Relaxed structures from a DFT study of gaseous CHF2Cl; name: chlorodifluoromethane

They can include metastable forms and fragments. An ion may have rearranged or come apart. Learned potentials proposed many of the starting structures.

The neutral form of CHF2Cl (1 C, 1 Cl, 2 F and 1 H atoms, singlet), relaxed in ωB97X-D3(BJ):
5
pbc="F F F"
C 0.106 -0.012 0.034
H 1.014 -0.502 -0.317
F 0.315 1.31 0.148
F -0.233 -0.487 1.243
Cl -1.201 -0.309 -1.108

The cation of CHF2Cl (1 C, 1 Cl, 2 F and 1 H atoms, charge +1, doublet), relaxed in ωB97X-D3(BJ):
5
pbc="F F F"
C -0.14 0.196 0.337
H 0.838 0.246 0.819
F -0.599 1.193 -0.263
F -0.965 -0.681 0.678
Cl 0.867 -0.954 -1.571

The anion of CHF2Cl (1 C, 1 Cl, 2 F and 1 H atoms, charge -1, doublet), relaxed in ωB97X-D3(BJ):
5
pbc="F F F"
C 0.312 -0.307 0.546
H -0.452 0.205 -0.069
F 1.434 0.396 0.786
F 0.658 -1.54 0.135
Cl -1.952 1.246 -1.398
